Relaxed point defects in AgSnCuZnTe4 (I-4)

Each is one defect in a periodic cell, named by the atoms that it adds and removes. Nearby atoms may have rearranged, and its site needn't be the most stable one. Unless it was free, the lattice is the bulk crystal's, which may come from another functional.

Zn in place of one Te atom (Ag6Cu6Sn6Te23Zn7, charge -2), loosely relaxed in r2SCAN:
48
Lattice="3.134 -9.4021 -6.1906 3.134 9.4021 -6.1906 9.4021 -3.134 6.1906" pbc="T T T"
Zn 8.953 -0.138 -9.607
Cu 6.201 -3.03 -9.383
Cu 5.804 3.238 -9.121
Te 4.721 -4.596 -7.985
Te 7.757 -1.699 -7.833
Te 4.584 1.498 -7.802
Ag 9.612 -3.067 -6.297
Sn 6.063 -6.3 -6.158
Ag 3.163 -3.151 -6.213
Sn 6.264 -0.051 -6.157
Ag 9.503 3.003 -6.176
Ag 3.114 3.225 -6.122
Ag 3.896 -9.144 -5.527
Te 8.063 -4.755 -4.778
Te 14.181 -4.577 -4.62
Te 10.943 -1.474 -4.502
Te 7.82 1.575 -4.49
Te 4.685 4.85 -4.544
Te 4.657 -1.597 -4.45
Zn 4.858 -7.345 -3.974
Zn 6.4 -3.341 -3.339
Zn 12.458 -3.212 -3.155
Cu 9.315 -6.335 -3.149
Cu 3.124 -0.019 -3.053
Cu 9.33 0.002 -3.084
Zn 6.161 3.198 -3.114
Te 4.962 -5.354 -2.233
Te 7.734 -7.937 -1.859
Te 7.964 4.719 -1.77
Te 10.886 -4.82 -1.727
Te 7.771 -1.607 -1.736
Te 10.927 1.539 -1.703
Te 4.64 1.582 -1.683
Te 1.543 -1.401 -1.519
Te 11.209 -11.092 -1.414
Sn 3.4 -3.271 -0.213
Sn 9.396 -9.369 -0.096
Sn 9.413 -3.124 -0.045
Ag 6.159 -0.061 -0.004
Sn 9.405 3.127 0.035
Te 7.725 -4.594 1.639
Te 10.9 -7.733 1.684
Te 11.015 -1.601 1.681
Te 7.77 1.52 1.673
Te 4.671 -1.571 1.793
Zn 9.344 -6.079 3.191
Cu 6.398 -2.98 3.208
Zn 9.385 -0.024 3.155

Zn in place of one Te atom (Ag6Cu6Sn6Te23Zn7, charge -4), loosely relaxed in r2SCAN:
48
Lattice="3.134 -9.4021 -6.1906 3.134 9.4021 -6.1906 9.4021 -3.134 6.1906" pbc="T T T"
Zn 8.822 -0.209 -9.814
Cu 6.138 -3.096 -9.323
Cu 5.855 3.082 -9.198
Te 4.707 -4.647 -7.865
Te 7.751 -1.695 -7.886
Te 4.566 1.466 -7.807
Ag 9.726 -2.905 -6.355
Sn 6.27 -0.053 -6.176
Sn 6.181 -6.314 -6.067
Ag 3.123 -3.171 -6.106
Ag 3.843 -9.064 -5.509
Te 8.118 -4.58 -4.845
Te 14.16 -4.62 -4.592
Te 7.88 1.604 -4.557
Te 11.024 -1.43 -4.463
Te 4.64 4.8 -4.49
Te 4.672 -1.574 -4.43
Zn 4.952 -7.304 -3.936
Cu 9.239 -6.273 -3.253
Zn 6.409 -3.32 -3.336
Zn 12.403 -3.253 -3.141
Cu 9.318 0.007 -3.096
Zn 6.204 3.17 -3.127
Cu 3.114 -0.028 -3
Te 7.389 -7.831 -2.31
Te 4.821 -5.18 -2.251
Te 7.977 4.707 -1.751
Te 10.851 -4.891 -1.699
Te 7.778 -1.601 -1.715
Te 10.924 1.546 -1.696
Te 4.698 1.566 -1.684
Te 11.212 -11.116 -1.371
Te 1.619 -1.446 -1.422
Sn 9.293 -9.145 -0.252
Ag 6.412 -6.378 -0.157
Sn 3.475 -3.326 -0.078
Sn 9.412 -3.15 -0.027
Ag 6.162 -0.088 0.031
Ag 12.507 0.059 0.054
Sn 9.398 3.096 0.066
Te 7.751 -4.67 1.625
Te 11.018 -1.624 1.71
Te 7.774 1.506 1.724
Te 10.915 -7.756 1.803
Te 4.714 -1.565 1.878
Zn 9.448 -6.092 3.223
Cu 6.46 -3.042 3.24
Zn 9.389 -0.083 3.24

Zn in place of one Te atom (Ag6Cu6Sn6Te23Zn7, charge -3, atomic moments summing to 0.7 μB), relaxed in r2SCAN:
48
Lattice="3.134 -9.4021 -6.1906 3.134 9.4021 -6.1906 9.4021 -3.134 6.1906" pbc="T T T"
Zn 8.84 -0.203 -9.744
Cu 6.171 -3.088 -9.344
Cu 5.869 3.124 -9.189
Te 4.716 -4.64 -7.914
Te 7.744 -1.705 -7.852
Te 4.584 1.476 -7.814
Ag 9.701 -2.96 -6.335
Ag 3.135 -3.158 -6.175
Sn 6.265 -0.049 -6.167
Sn 6.154 -6.297 -6.099
Ag 3.114 3.194 -6.132
Ag 3.844 -9.067 -5.481
Te 8.095 -4.621 -4.822
Te 14.171 -4.621 -4.6
Te 4.661 -1.586 -4.451
Te 11.013 -1.432 -4.493
Te 7.86 1.57 -4.514
Te 4.673 4.809 -4.517
Zn 4.958 -7.307 -3.927
Zn 6.407 -3.311 -3.329
Cu 9.24 -6.288 -3.216
Zn 12.43 -3.234 -3.164
Cu 9.347 -0.01 -3.081
Zn 6.197 3.17 -3.111
Cu 3.121 -0.027 -3.031
Te 7.466 -7.86 -2.16
Te 4.88 -5.223 -2.2
Te 7.973 4.705 -1.756
Te 10.858 -4.856 -1.723
Te 7.782 -1.598 -1.707
Te 10.937 1.539 -1.697
Te 4.675 1.564 -1.676
Te 1.558 -1.388 -1.461
Te 11.22 -11.125 -1.386
Sn 9.346 -9.217 -0.224
Sn 3.386 -3.275 -0.166
Ag 6.376 -6.385 -0.062
Sn 9.416 -3.145 -0.031
Ag 6.163 -0.078 0.036
Sn 9.4 3.096 0.056
Te 7.747 -4.646 1.635
Te 11.013 -1.614 1.691
Te 7.761 1.516 1.721
Te 10.934 -7.741 1.76
Te 4.676 -1.596 1.827
Zn 9.416 -6.094 3.208
Cu 6.439 -3.029 3.226
Zn 9.378 -0.069 3.208

Zn in place of one Ag atom (Ag5Cu6Sn6Te24Zn7, charge +1), relaxed in r2SCAN:
48
Lattice="3.134 -9.4021 -6.1906 3.134 9.4021 -6.1906 9.4021 -3.134 6.1906" pbc="T T T"
Cu 6.262 -3.093 -9.314
Zn 9.387 -0.035 -9.275
Te 4.723 -4.63 -7.897
Te 7.793 -1.619 -7.858
Te 4.728 1.615 -7.88
Sn 6.275 -6.255 -6.242
Ag 9.38 -3.167 -6.174
Sn 6.252 0.005 -6.177
Sn 12.514 -0.004 -6.154
Ag 3.143 3.136 -6.181
Sn 6.281 6.25 -6.152
Te 4.612 -7.853 -4.578
Te 14.186 -4.662 -4.57
Te 7.846 -4.752 -4.487
Te 4.634 -1.536 -4.489
Te 10.894 -1.549 -4.499
Te 7.878 1.551 -4.511
Te 4.649 4.732 -4.485
Cu 3.118 -6.291 -3.134
Cu 9.4 -6.266 -3.1
Zn 6.259 -3.124 -3.096
Zn 12.535 -3.104 -3.096
Cu 3.105 0.002 -3.072
Cu 9.381 0.006 -3.101
Zn 6.273 3.126 -3.097
Zn 12.505 3.142 -3.11
Te 7.873 -7.814 -1.707
Te 4.645 -4.742 -1.717
Te 10.955 -4.749 -1.712
Te 7.857 -1.524 -1.69
Te 4.684 1.505 -1.692
Te 10.952 1.503 -1.705
Te 7.859 4.748 -1.689
Te 10.996 -11.049 -1.628
Te 1.537 -1.48 -1.616
Zn 12.529 -12.526 -0.001
Ag 6.26 -6.271 -0.026
Ag 12.533 -6.26 0.003
Sn 9.415 -3.133 -0.019
Ag 6.296 0.011 0.02
Sn 9.415 3.121 -0.042
Te 11.007 -7.846 1.689
Te 7.788 -4.67 1.663
Te 4.767 -1.586 1.706
Te 11.017 -1.594 1.684
Te 7.822 1.615 1.702
Cu 6.295 -3.139 3.115
Zn 9.436 0.001 3.087

Zn in place of one Sn atom (Ag6Cu6Sn5Te24Zn7, charge -2), relaxed in r2SCAN:
48
Lattice="3.134 -9.4021 -6.1906 3.134 9.4021 -6.1906 9.4021 -3.134 6.1906" pbc="T T T"
Ag 6.262 -0.012 -12.343
Cu 6.315 -3.109 -9.253
Cu 6.22 3.119 -9.254
Zn 9.341 -0.089 -9.219
Te 4.736 -4.66 -7.878
Te 7.734 -1.544 -7.788
Te 4.806 1.54 -7.794
Sn 6.276 -6.295 -6.192
Ag 3.165 -3.09 -6.167
Ag 9.364 -3.104 -6.216
Zn 6.267 -0.007 -6.205
Sn 12.519 0.004 -6.175
Ag 3.19 3.102 -6.212
Ag 9.363 3.09 -6.151
Sn 6.271 6.24 -6.189
Te 4.727 -1.46 -4.603
Te 7.8 1.45 -4.6
Te 4.658 -7.8 -4.473
Te 7.859 -4.72 -4.501
Te 14.136 -4.726 -4.45
Te 10.912 -1.536 -4.498
Te 4.669 4.722 -4.489
Zn 6.175 -3.079 -3.18
Zn 6.346 3.067 -3.187
Cu 9.391 -6.256 -3.097
Cu 3.161 -0.049 -3.136
Cu 9.369 0.041 -3.13
Zn 12.536 3.119 -3.087
Cu 9.384 6.263 -3.094
Zn 12.582 -3.031 -3.026
Te 10.94 -11.016 -1.682
Te 7.853 -7.804 -1.699
Te 4.684 -4.748 -1.701
Te 10.946 -4.728 -1.699
Te 1.593 -1.527 -1.676
Te 7.86 -1.539 -1.724
Te 4.673 1.518 -1.73
Te 10.943 1.508 -1.678
Te 7.838 4.728 -1.686
Sn 9.39 -3.131 -0.008
Ag 6.276 0.002 -0.024
Sn 9.429 3.158 -0.006
Te 11.02 -7.846 1.673
Te 7.785 -4.684 1.686
Te 4.741 -1.584 1.678
Te 11.014 -1.601 1.686
Te 7.8 1.605 1.677
Zn 9.415 -0.004 3.093

Sn in place of one Te atom (Ag6Cu6Sn7Te23Zn6, charge -2), relaxed in r2SCAN:
48
Lattice="3.134 -9.4021 -6.1906 3.134 9.4021 -6.1906 9.4021 -3.134 6.1906" pbc="T T T"
Cu 6.29 -3.097 -9.294
Cu 6.082 3.103 -9.314
Te 4.783 -4.642 -7.888
Te 7.853 -1.62 -7.884
Te 4.655 1.575 -7.803
Ag 3.166 -9.381 -6.177
Ag 3.176 -3.152 -6.192
Ag 9.468 -3.107 -6.2
Sn 6.299 -0.041 -6.199
Sn 6.127 -6.408 -6.097
Ag 3.129 3.206 -6.133
Te 7.916 -4.741 -4.62
Te 14.162 -4.697 -4.518
Te 4.681 -1.551 -4.485
Te 10.963 -1.513 -4.497
Te 7.883 1.547 -4.511
Te 4.718 4.803 -4.528
Sn 4.481 -7.853 -4.359
Zn 6.237 -9.359 -3.268
Zn 6.297 -3.265 -3.166
Cu 9.346 -6.269 -3.103
Zn 12.526 -3.156 -3.09
Cu 3.162 0.029 -3.091
Cu 9.39 -0.004 -3.087
Zn 6.26 3.158 -3.112
Te 4.656 -4.936 -1.861
Te 10.996 -10.978 -1.656
Te 7.809 -7.834 -1.743
Te 10.929 -4.776 -1.69
Te 7.83 -1.572 -1.716
Te 1.618 -1.485 -1.664
Te 10.938 1.542 -1.687
Te 4.693 1.577 -1.699
Te 7.906 4.739 -1.695
Sn 3.318 -3.135 -0.061
Sn 9.422 -9.323 -0.011
Ag 6.275 -6.286 -0.04
Sn 9.416 -3.122 -0.01
Ag 6.241 -0.01 -0.031
Sn 9.39 3.121 0.045
Te 7.772 -4.664 1.649
Te 10.978 -7.765 1.731
Te 11.004 -1.574 1.7
Te 7.757 1.574 1.699
Te 4.829 -1.58 1.763
Zn 9.387 -6.186 3.128
Cu 6.34 -3.128 3.14
Zn 9.424 0.056 3.131

Sn in place of one Te atom (Ag6Cu6Sn7Te23Zn6, charge -1, atomic moments summing to 0.6 μB), relaxed in r2SCAN:
48
Lattice="3.134 -9.4021 -6.1906 3.134 9.4021 -6.1906 9.4021 -3.134 6.1906" pbc="T T T"
Cu 6.29 -3.087 -9.3
Cu 6.069 3.129 -9.238
Te 4.792 -4.637 -7.903
Te 7.842 -1.638 -7.854
Te 4.664 1.553 -7.808
Ag 3.185 -3.144 -6.212
Ag 9.484 -3.129 -6.195
Sn 6.306 -0.036 -6.175
Sn 6.136 -6.398 -6.114
Ag 3.132 3.197 -6.143
Te 7.911 -4.746 -4.612
Te 14.154 -4.704 -4.527
Te 4.676 -1.551 -4.487
Te 10.953 -1.513 -4.495
Te 7.883 1.553 -4.501
Te 4.703 4.79 -4.522
Sn 4.47 -7.893 -4.362
Zn 6.314 -3.234 -3.179
Zn 6.223 -9.351 -3.134
Cu 9.361 -6.27 -3.116
Zn 12.511 -3.167 -3.1
Cu 3.164 0.02 -3.091
Cu 9.388 0.002 -3.085
Zn 6.258 3.154 -3.1
Te 4.688 -4.885 -1.818
Te 10.964 -10.976 -1.715
Te 7.87 -7.84 -1.706
Te 10.931 -4.78 -1.696
Te 7.84 -1.567 -1.718
Te 10.946 1.538 -1.692
Te 4.686 1.569 -1.692
Te 7.905 4.748 -1.711
Te 1.629 -1.486 -1.645
Ag 12.516 -12.491 -0.019
Sn 9.44 -9.363 0.006
Ag 6.289 -6.293 -0.026
Sn 3.249 -3.156 -0.047
Sn 9.425 -3.122 -0.017
Ag 6.263 -0.009 -0.038
Sn 9.395 3.133 0.015
Te 11.005 -7.785 1.71
Te 7.789 -4.658 1.655
Te 4.763 -1.562 1.704
Te 11.02 -1.577 1.699
Te 7.773 1.588 1.679
Zn 9.398 -6.197 3.134
Cu 6.294 -3.109 3.077
Zn 9.435 0.067 3.113

Sn in place of one Ag atom (Ag5Cu6Sn7Te24Zn6, charge +3), relaxed in r2SCAN:
48
Lattice="3.134 -9.4021 -6.1906 3.134 9.4021 -6.1906 9.4021 -3.134 6.1906" pbc="T T T"
Sn 6.273 -0.005 -12.368
Cu 6.292 -3.11 -9.295
Cu 6.235 3.147 -9.299
Zn 9.43 -0.104 -9.193
Te 4.704 -4.609 -7.903
Te 4.739 1.626 -7.872
Te 7.78 -1.623 -7.829
Sn 6.359 -6.185 -6.316
Ag 9.371 -3.175 -6.172
Sn 6.248 0.02 -6.16
Ag 3.155 3.128 -6.184
Ag 9.372 3.124 -6.214
Sn 12.435 0.037 -6.088
Sn 6.347 6.174 -6.096
Te 4.713 -7.741 -4.488
Te 14.077 -4.761 -4.475
Te 7.852 -4.742 -4.466
Te 10.845 -1.567 -4.475
Te 4.627 -1.545 -4.494
Te 7.885 1.553 -4.511
Te 4.635 4.71 -4.482
Zn 12.423 3.093 -3.174
Cu 9.396 -6.253 -3.097
Zn 6.274 -3.086 -3.107
Cu 3.148 0.029 -3.091
Cu 9.363 0.008 -3.094
Zn 6.283 3.124 -3.117
Cu 9.412 6.231 -3.102
Zn 12.478 -3.037 -3.011
Te 10.912 -10.973 -1.714
Te 7.87 -7.792 -1.711
Te 10.947 -4.761 -1.703
Te 4.678 -4.731 -1.738
Te 1.644 -1.571 -1.712
Te 7.856 -1.516 -1.687
Te 4.717 1.499 -1.701
Te 10.957 1.468 -1.705
Te 7.834 4.756 -1.694
Sn 9.345 3.054 -0.11
Ag 12.529 -6.244 0.004
Sn 9.41 -3.128 -0.031
Ag 6.309 0.008 0.014
Te 7.773 -4.674 1.633
Te 11.015 -7.829 1.684
Te 4.791 -1.571 1.708
Te 11.038 -1.608 1.661
Te 7.797 1.607 1.719
Zn 9.512 0.036 3

Sn in place of one Ag atom (Ag5Cu6Sn7Te24Zn6, charge +1), loosely relaxed in r2SCAN:
48
Lattice="3.134 -9.4021 -6.1906 3.134 9.4021 -6.1906 9.4021 -3.134 6.1906" pbc="T T T"
Cu 6.351 -3.185 -9.257
Cu 6.238 3.159 -9.284
Zn 9.457 -0.032 -9.247
Te 4.751 -4.639 -7.852
Te 7.833 -1.609 -7.883
Te 4.733 1.615 -7.882
Sn 6.316 -6.247 -6.203
Ag 3.144 -3.103 -6.183
Ag 9.4 -3.133 -6.173
Sn 6.286 0.003 -6.203
Sn 12.489 0.044 -6.176
Ag 9.389 3.14 -6.153
Sn 6.309 6.201 -6.184
Te 7.891 -4.714 -4.488
Te 4.682 -1.526 -4.519
Te 10.901 -1.524 -4.496
Te 7.875 1.544 -4.497
Te 4.658 4.698 -4.518
Te 4.723 -7.762 -4.442
Te 13.99 -4.869 -4.299
Cu 9.4 -6.255 -3.086
Zn 6.268 -3.13 -3.097
Cu 9.386 0.013 -3.088
Cu 3.195 0.064 -3.147
Zn 6.277 3.13 -3.099
Zn 12.503 3.076 -3.142
Cu 9.344 6.246 -3.127
Zn 12.458 -3.075 -3.021
Te 10.807 -10.827 -1.863
Te 1.763 -1.661 -1.843
Te 7.837 -7.749 -1.678
Te 4.703 -4.775 -1.698
Te 10.916 -4.737 -1.654
Te 7.858 -1.526 -1.692
Te 4.697 1.522 -1.687
Te 10.94 1.514 -1.681
Te 7.842 4.76 -1.689
Sn 12.454 6.196 -0.065
Sn 9.37 -3.133 0.019
Ag 6.275 -0.021 -0.007
Ag 12.528 -0.022 -0.001
Sn 9.352 3.111 -0.02
Te 11.02 -7.863 1.658
Te 7.784 -4.674 1.717
Te 4.733 -1.596 1.657
Te 11.001 -1.589 1.692
Te 7.754 1.595 1.676
Zn 9.472 0.1 3.028

Sn in place of one Ag atom (Ag5Cu6Sn7Te24Zn6, charge +2, atomic moments summing to 0.7 μB), loosely relaxed in r2SCAN:
48
Lattice="3.134 -9.4021 -6.1906 3.134 9.4021 -6.1906 9.4021 -3.134 6.1906" pbc="T T T"
Cu 6.301 -3.148 -9.286
Cu 6.238 3.156 -9.29
Zn 9.438 -0.075 -9.217
Te 4.723 -4.636 -7.878
Te 7.794 -1.623 -7.861
Te 4.732 1.62 -7.883
Sn 6.34 -6.216 -6.25
Ag 3.138 -3.109 -6.188
Ag 9.388 -3.15 -6.179
Sn 6.266 0.015 -6.185
Ag 3.141 3.121 -6.189
Ag 9.381 3.132 -6.187
Sn 12.467 0.039 -6.134
Sn 6.321 6.191 -6.142
Te 4.729 -7.743 -4.452
Te 7.881 -4.72 -4.478
Te 4.656 -1.531 -4.513
Te 10.876 -1.54 -4.49
Te 7.878 1.55 -4.503
Te 4.644 4.708 -4.501
Te 14.038 -4.805 -4.407
Zn 12.47 3.081 -3.159
Cu 9.398 -6.254 -3.091
Zn 6.269 -3.105 -3.108
Cu 3.169 0.037 -3.114
Cu 9.374 0.012 -3.093
Zn 6.278 3.13 -3.107
Cu 9.383 6.246 -3.11
Zn 12.467 -3.062 -3.024
Te 10.871 -10.914 -1.771
Te 1.688 -1.612 -1.767
Te 7.856 -7.776 -1.693
Te 4.689 -4.748 -1.715
Te 10.931 -4.749 -1.678
Te 7.854 -1.517 -1.69
Te 4.705 1.509 -1.694
Te 10.949 1.49 -1.695
Te 7.841 4.76 -1.692
Sn 9.349 3.082 -0.065
Sn 9.388 -3.131 -0.005
Ag 6.289 -0.005 0.008
Sn 12.518 6.245 -0.005
Te 11.022 -7.85 1.669
Te 7.779 -4.675 1.678
Te 4.754 -1.589 1.682
Te 11.024 -1.604 1.675
Te 7.778 1.602 1.699
Zn 9.488 0.051 3.01

Sn in place of one Cu atom (Ag6Cu5Sn7Te24Zn6, charge +3), loosely relaxed in r2SCAN:
48
Lattice="3.134 -9.4021 -6.1906 3.134 9.4021 -6.1906 9.4021 -3.134 6.1906" pbc="T T T"
Cu 6.241 -3.116 -9.294
Sn 6.268 3.113 -9.28
Zn 9.481 -0.083 -9.178
Te 4.701 -4.641 -7.919
Te 7.804 -1.644 -7.888
Te 4.576 1.497 -7.731
Sn 6.345 -6.153 -6.285
Sn 12.48 -0.146 -6.278
Ag 9.406 -3.153 -6.186
Ag 3.215 -3.088 -6.22
Sn 6.385 -0.056 -6.108
Ag 9.446 3.061 -6.128
Sn 6.164 6.33 -6.088
Te 4.765 -7.941 -4.658
Te 7.912 -4.743 -4.48
Te 14.151 -4.727 -4.523
Te 4.65 -1.521 -4.483
Te 10.88 -1.534 -4.484
Te 7.883 1.578 -4.445
Te 4.63 4.718 -4.444
Zn 12.449 -3.23 -3.215
Zn 6.371 -3.051 -3.203
Cu 9.431 -6.293 -3.101
Cu 3.139 0.024 -3.091
Cu 9.387 0.018 -3.077
Cu 9.381 6.253 -3.114
Zn 6.265 3.15 -3.042
Zn 12.434 3.201 -3.002
Te 10.96 -11.036 -1.774
Te 7.878 -7.78 -1.686
Te 10.934 -4.772 -1.679
Te 1.609 -1.519 -1.715
Te 7.861 -1.502 -1.671
Te 4.677 1.511 -1.685
Te 10.934 1.512 -1.673
Te 7.862 4.758 -1.686
Te 4.804 -4.632 -1.556
Ag 12.459 6.226 -0.077
Sn 9.405 -3.131 -0.011
Ag 6.272 0.021 0.01
Sn 9.38 3.138 -0.006
Ag 12.479 0.07 0.078
Te 10.906 -7.76 1.554
Te 7.778 -4.66 1.672
Te 4.763 -1.584 1.679
Te 11.016 -1.616 1.687
Te 7.798 1.592 1.675
Zn 9.416 0.011 3.035

Sn in place of one Cu atom (Ag6Cu5Sn7Te24Zn6, charge +2, atomic moments summing to 0.7 μB), loosely relaxed in r2SCAN:
48
Lattice="3.134 -9.4021 -6.1906 3.134 9.4021 -6.1906 9.4021 -3.134 6.1906" pbc="T T T"
Cu 6.248 -3.128 -9.302
Sn 6.257 3.119 -9.285
Zn 9.462 -0.076 -9.213
Te 4.723 -4.656 -7.906
Te 7.802 -1.647 -7.893
Te 4.51 1.413 -7.677
Sn 6.356 -6.199 -6.274
Sn 12.457 -0.088 -6.268
Ag 9.401 -3.151 -6.187
Ag 3.227 -3.074 -6.238
Sn 6.345 -0.079 -6.12
Ag 9.47 3.058 -6.106
Sn 6.206 6.347 -6.109
Te 4.825 -8.007 -4.718
Te 7.894 -4.728 -4.482
Te 14.144 -4.732 -4.517
Te 4.661 -1.546 -4.464
Te 10.891 -1.538 -4.492
Te 7.886 1.546 -4.475
Te 4.656 4.732 -4.473
Zn 12.44 -3.241 -3.183
Cu 9.389 -6.303 -3.113
Zn 6.374 -3.042 -3.138
Cu 3.15 0.024 -3.093
Cu 9.415 0.026 -3.086
Zn 6.282 3.14 -3.088
Cu 9.375 6.263 -3.094
Zn 12.441 3.203 -3.028
Te 10.935 -11.016 -1.74
Te 7.833 -7.785 -1.705
Te 10.901 -4.792 -1.695
Te 1.616 -1.529 -1.731
Te 7.904 -1.48 -1.66
Te 4.707 1.518 -1.711
Te 10.945 1.525 -1.677
Te 7.856 4.748 -1.689
Te 4.871 -4.57 -1.493
Ag 12.451 6.2 -0.094
Sn 9.417 -3.134 0.005
Ag 6.276 0.018 0.004
Sn 9.385 3.136 -0.006
Ag 12.472 0.077 0.087
Te 10.826 -7.675 1.492
Te 7.772 -4.636 1.697
Te 4.779 -1.575 1.695
Te 11.007 -1.601 1.715
Te 7.794 1.595 1.683
Zn 9.399 0.012 3.069

Sn in place of one Zn atom (Ag6Cu6Sn7Te24Zn5, charge +2), loosely relaxed in r2SCAN:
48
Lattice="3.134 -9.4021 -6.1906 3.134 9.4021 -6.1906 9.4021 -3.134 6.1906" pbc="T T T"
Ag 6.265 0.018 -12.365
Cu 6.232 -3.114 -9.248
Te 4.708 -4.666 -7.881
Te 7.822 -1.618 -7.898
Te 4.73 1.611 -7.906
Ag 3.134 -3.136 -6.183
Sn 6.2 -0.065 -6.248
Sn 6.205 -6.206 -6.125
Ag 9.354 -3.104 -6.145
Te 7.977 1.471 -4.614
Te 4.564 4.79 -4.588
Te 4.637 -7.804 -4.486
Te 7.895 -4.73 -4.477
Te 14.164 -4.712 -4.492
Te 4.655 -1.554 -4.49
Te 10.93 -1.539 -4.501
Zn 6.263 -9.381 -3.102
Cu 3.113 -6.255 -3.113
Cu 9.404 -6.266 -3.07
Zn 6.282 -3.139 -3.094
Zn 12.524 -3.146 -3.083
Cu 3.094 -0.021 -3.139
Cu 9.421 -0.026 -3.075
Sn 6.274 3.122 -3.081
Te 10.938 -11.023 -1.68
Te 7.861 -7.8 -1.693
Te 4.671 -4.755 -1.717
Te 10.949 -4.754 -1.683
Te 1.573 -1.501 -1.691
Te 7.858 -1.527 -1.688
Te 10.955 1.531 -1.717
Te 4.583 1.41 -1.587
Te 7.949 4.838 -1.59
Sn 3.189 -3.092 -0.065
Sn 9.404 -9.396 -0.001
Ag 6.311 -6.213 -0.048
Sn 9.416 -3.135 -0.014
Ag 12.507 -0.049 -0.047
Ag 6.321 -0.042 0.053
Sn 9.466 3.063 0.063
Te 11.008 -7.854 1.681
Te 7.804 -4.669 1.673
Te 4.732 -1.592 1.708
Te 11.002 -1.58 1.684
Te 7.779 1.594 1.719
Zn 9.418 -6.253 3.062
Cu 6.306 -3.11 3.055
Zn 9.392 -0.021 3.101

Zn in place of one Cu atom (Ag12Cu11Sn12Te48Zn13, charge +1), relaxed in r2SCAN:
96
Lattice="-9.4021 -9.4021 -6.1906 9.4021 -9.4021 -6.1906 6.2681 -6.2681 12.3812" pbc="T T T"
Te 1.577 -17.251 -10.75
Zn 0.007 -15.676 -9.286
Te 1.585 -14.107 -7.82
Sn 0.049 -18.832 -6.165
Ag 3.164 -15.698 -6.165
Ag -3.152 -15.641 -6.169
Sn -0.051 -12.514 -6.161
Sn 6.27 -12.543 -6.203
Ag 3.119 -9.409 -6.197
Te 4.658 -20.338 -4.506
Te 1.621 -17.257 -4.487
Te -1.62 -14.088 -4.478
Te 4.661 -14.071 -4.501
Te -4.648 -10.992 -4.507
Te 1.611 -11.001 -4.506
Te 7.879 -11.001 -4.508
Te -1.605 -7.814 -4.503
Te 4.639 -7.808 -4.5
Cu 3.143 -18.803 -3.084
Zn 0.004 -15.679 -3.068
Zn 6.277 -15.667 -3.1
Cu -3.14 -12.531 -3.082
Cu 3.134 -12.534 -3.09
Cu 9.398 -12.541 -3.093
Zn -6.225 -9.418 -3.055
Zn 0 -9.406 -3.091
Zn 6.24 -9.429 -3.143
Cu -3.12 -6.271 -3.092
Cu 3.12 -6.264 -3.089
Te 1.596 -20.325 -1.684
Te 4.689 -17.279 -1.685
Te -4.675 -14.062 -1.685
Te 1.595 -14.059 -1.686
Te 7.855 -14.057 -1.686
Te -1.585 -11.018 -1.686
Te 4.677 -11.01 -1.686
Te 10.957 -11.024 -1.699
Te -4.662 -7.787 -1.683
Te 1.585 -7.791 -1.69
Te -1.58 -4.747 -1.691
Te 4.665 -4.749 -1.68
Te 7.82 -7.838 -1.639
Ag 6.301 -18.784 -0.01
Sn -3.13 -15.669 0
Sn 3.142 -15.669 -0.002
Sn 9.411 -15.667 -0.01
Ag -6.256 -12.54 0.003
Ag 0.01 -12.534 0.001
Ag 6.266 -12.536 0.001
Sn -3.12 -9.403 0.002
Sn 3.132 -9.395 -0.004
Ag 0.002 -6.268 0.003
Sn 3.127 -3.131 0.009
Te 4.698 -20.357 1.641
Te 1.521 -17.207 1.687
Te 7.793 -17.197 1.689
Te -1.514 -14.127 1.684
Te 4.745 -14.124 1.688
Te 11.017 -14.128 1.683
Te 1.525 -10.941 1.683
Te 7.791 -10.942 1.688
Te -1.518 -7.856 1.688
Te 4.748 -7.862 1.686
Te 1.52 -4.678 1.692
Zn 3.092 -18.785 3.141
Zn 9.421 -18.774 3.063
Cu -0.002 -15.668 3.1
Cu 6.265 -15.657 3.1
Cu 12.54 -15.678 3.087
Zn -3.123 -12.524 3.071
Zn 3.141 -12.524 3.085
Zn 9.407 -12.542 3.094
Cu 0.009 -9.395 3.09
Cu 6.268 -9.402 3.098
Zn 3.144 -6.263 3.091
Te -1.539 -17.197 4.5
Te 4.718 -17.182 4.492
Te 10.993 -17.19 4.504
Te 14.098 -14.155 4.48
Te 1.55 -14.147 4.497
Te 7.811 -14.141 4.505
Te -1.546 -10.911 4.488
Te 4.725 -10.923 4.499
Te 1.551 -7.877 4.499
Te 7.813 -7.886 4.508
Ag 3.135 -15.658 6.194
Sn 12.52 -12.585 6.156
Sn 0.035 -12.488 6.156
Sn 6.266 -12.532 6.189
Ag 3.138 -9.4 6.185
Ag 9.403 -9.403 6.195
Te 1.626 -10.99 7.892
Te 7.879 -10.992 7.876
Te 4.66 -7.813 7.873
Zn 6.272 -9.4 9.278
Ag 6.242 -6.293 12.36
